Relaxed structures: P63/mmc Tm(0001) on R-3m As(0001)

13 cells of Tm(0001) on 12 of As(0001), with [7-5-20] along [10-10]; the film is strained by +2.0% and +2.0% in the plane and −1.4% along its normal. The learned potential PET-MAD placed the film on the substrate, for up to three pairs of terminations. DFT then relaxed up to 6 Å on each side of the interface, with the rest of the substrate held and the rest of the film rigid, and the same atoms of each slab alone.

The interface (As96Tm65), relaxed in r2SCAN+rVV10:
161
Lattice="0 13.0435 0 -11.296 -6.5218 0 0 0 40.32" pbc="T T F"
As -11.291 -6.519 7.126
As -9.409 -3.258 7.126
As -5.643 -3.258 7.126
As -11.291 0.003 7.126
As -7.526 0.003 7.126
As -3.76 0.003 7.126
As -9.409 3.264 7.126
As -5.643 3.264 7.126
As -1.878 3.264 7.126
As -7.526 6.525 7.126
As -3.76 6.525 7.126
As -1.878 9.786 7.126
As -9.409 -5.432 8.419
As -11.292 -2.171 8.419
As -7.527 -2.171 8.419
As -3.761 -2.171 8.419
As -9.409 1.09 8.419
As -5.644 1.09 8.419
As -1.879 1.09 8.419
As -11.292 4.351 8.419
As -7.527 4.351 8.419
As -3.761 4.351 8.419
As -5.644 7.612 8.419
As -1.879 7.612 8.419
As -7.53 -4.348 10.717
As -9.413 -1.087 10.717
As -5.647 -1.087 10.717
As -1.882 -1.087 10.717
As -7.53 2.174 10.717
As -3.765 2.174 10.717
As 0.001 2.174 10.717
As -9.413 5.435 10.717
As -5.647 5.435 10.717
As -1.882 5.435 10.717
As -3.765 8.696 10.717
As 0.001 8.696 10.717
As -9.413 -3.261 11.997
As -5.648 -3.261 11.997
As -7.531 0 11.997
As -3.765 0 11.997
As 0 0 11.997
As -9.413 3.261 11.997
As -5.648 3.261 11.997
As -1.883 3.261 11.997
As -7.531 6.522 11.997
As -3.765 6.522 11.997
As 0 6.522 11.997
As -1.883 9.783 11.997
As -9.413 -5.435 14.289
As -7.531 -2.174 14.289
As -3.765 -2.174 14.289
As -9.413 1.087 14.289
As -5.648 1.087 14.289
As -1.883 1.087 14.289
As -7.531 4.348 14.289
As -3.765 4.348 14.289
As 0 4.348 14.289
As -5.648 7.609 14.289
As -1.883 7.609 14.289
As 0 10.87 14.289
As -11.291 -4.336 15.58
As -9.416 -1.082 15.582
As -5.666 -1.102 15.578
As -1.889 -1.079 15.57
As -7.537 2.168 15.58
As -3.794 2.185 15.628
As -9.415 5.435 15.592
As -5.647 5.439 15.579
As -1.877 5.424 15.584
As -7.528 8.694 15.596
As -3.759 8.7 15.574
As -0.002 8.693 15.594
As -5.653 3.478 17.645
As -9.468 -3.088 18.02
As -3.266 6.723 17.972
As -4.152 -0.146 18.24
As -0.217 0.243 18.18
As -0.843 6.312 18.253
As -1.816 3.336 18.472
As -5.52 9.131 18.49
As -1.651 10.049 18.53
As -3.879 4.562 18.914
As -2.306 1.016 19.235
As -6.741 -0.676 19.394
As -5.238 1.715 19.385
As -9.435 2.498 19.506
As -10.309 -4.71 19.592
As -7.588 -3.035 19.625
As -7.232 3.885 19.65
As -8.479 5.957 19.598
As -11.136 4.886 19.675
As -0.674 8.183 19.744
As -9.056 0.006 19.823
As -5.777 7.169 19.84
As -3.731 10.16 19.924
Tm -11.117 -2.081 20.187
Tm -2.921 6.768 20.812
Tm -4.23 -0.418 21.263
Tm -3.306 3.038 21.269
Tm -7.123 1.805 21.533
Tm -0.621 0.508 21.579
Tm -8.441 7.94 21.647
Tm -1.623 10.119 21.724
Tm -6.127 5.396 21.804
Tm -9.461 4.452 21.911
Tm -5.252 9.02 21.9
Tm -7.739 -1.448 22.003
Tm -10.463 1.061 22.037
As -1.512 4.863 22.399
Tm -4.776 1.599 24.311
Tm -1.277 2.615 24.325
Tm -3.832 5.098 24.302
Tm -2.203 -0.862 24.365
Tm -9.141 -2.984 24.491
Tm -5.588 -1.901 24.511
Tm -7.385 4 24.523
Tm -9.981 6.565 24.501
Tm -3.004 8.529 24.45
Tm -8.258 0.595 24.6
Tm -10.917 3.118 24.59
Tm -0.341 6.086 24.64
Tm -6.541 7.568 24.558
Tm -11.135 -2.444 27.197
Tm -7.659 -1.441 27.197
Tm -4.184 -0.437 27.197
Tm -0.708 0.566 27.197
Tm -10.266 1.068 27.197
Tm -6.79 2.071 27.197
Tm -3.315 3.074 27.197
Tm -9.397 4.579 27.197
Tm -5.921 5.583 27.197
Tm -2.446 6.586 27.197
Tm -8.528 8.091 27.197
Tm -5.052 9.095 27.197
Tm -1.577 10.098 27.197
Tm -9.107 -2.949 30.049
Tm -5.632 -1.945 30.049
Tm -2.156 -0.942 30.049
Tm -8.238 0.563 30.049
Tm -4.763 1.567 30.049
Tm -1.287 2.57 30.049
Tm -10.845 3.072 30.049
Tm -7.37 4.075 30.049
Tm -3.894 5.078 30.049
Tm -0.418 6.082 30.049
Tm -9.976 6.583 30.049
Tm -6.501 7.587 30.049
Tm -3.025 8.59 30.049
Tm -11.125 -2.452 32.793
Tm -7.649 -1.449 32.793
Tm -4.174 -0.445 32.793
Tm -0.698 0.558 32.793
Tm -10.256 1.06 32.793
Tm -6.78 2.063 32.793
Tm -3.305 3.067 32.793
Tm -9.387 4.572 32.793
Tm -5.912 5.575 32.793
Tm -2.436 6.578 32.793
Tm -8.518 8.083 32.793
Tm -5.043 9.087 32.793
Tm -1.567 10.09 32.793

The strained slab of P63/mmc Tm(0001) alone (Tm65), relaxed in r2SCAN+rVV10:
65
Lattice="0 13.0435 0 -11.296 -6.5218 0 0 0 25.6" pbc="T T F"
Tm -11.199 -2.556 7.419
Tm -7.723 -1.553 7.418
Tm -4.247 -0.549 7.42
Tm -0.771 0.453 7.419
Tm -10.33 0.954 7.419
Tm -6.854 1.959 7.422
Tm -3.378 2.961 7.42
Tm -9.46 4.467 7.419
Tm -5.986 5.471 7.421
Tm -2.509 6.473 7.42
Tm -8.591 7.979 7.42
Tm -5.117 8.982 7.421
Tm -1.64 9.985 7.42
Tm -9.164 -3.058 10.081
Tm -5.689 -2.055 10.081
Tm -2.213 -1.051 10.081
Tm -8.296 0.453 10.081
Tm -4.82 1.457 10.082
Tm -1.344 2.46 10.081
Tm -10.902 2.962 10.081
Tm -7.427 3.965 10.082
Tm -3.951 4.969 10.081
Tm -0.475 5.972 10.081
Tm -10.033 6.474 10.081
Tm -6.558 7.477 10.082
Tm -3.082 8.48 10.081
Tm -11.197 -2.555 12.815
Tm -7.722 -1.552 12.815
Tm -4.246 -0.549 12.815
Tm -0.77 0.455 12.815
Tm -10.328 0.956 12.815
Tm -6.853 1.96 12.815
Tm -3.377 2.963 12.815
Tm -9.46 4.468 12.815
Tm -5.984 5.471 12.815
Tm -2.508 6.475 12.815
Tm -8.591 7.98 12.815
Tm -5.115 8.983 12.815
Tm -1.639 9.986 12.815
Tm -9.17 -3.06 15.668
Tm -5.694 -2.057 15.668
Tm -2.218 -1.053 15.668
Tm -8.301 0.452 15.668
Tm -4.825 1.455 15.668
Tm -1.349 2.459 15.668
Tm -10.908 2.96 15.668
Tm -7.432 3.964 15.668
Tm -3.956 4.967 15.668
Tm -0.48 5.97 15.668
Tm -10.039 6.472 15.668
Tm -6.563 7.475 15.668
Tm -3.087 8.479 15.668
Tm -11.187 -2.563 18.412
Tm -7.712 -1.56 18.412
Tm -4.236 -0.557 18.412
Tm -0.76 0.447 18.412
Tm -10.319 0.948 18.412
Tm -6.843 1.952 18.412
Tm -3.367 2.955 18.412
Tm -9.45 4.46 18.412
Tm -5.974 5.463 18.412
Tm -2.498 6.467 18.412
Tm -8.581 7.972 18.412
Tm -5.105 8.975 18.412
Tm -1.629 9.979 18.412
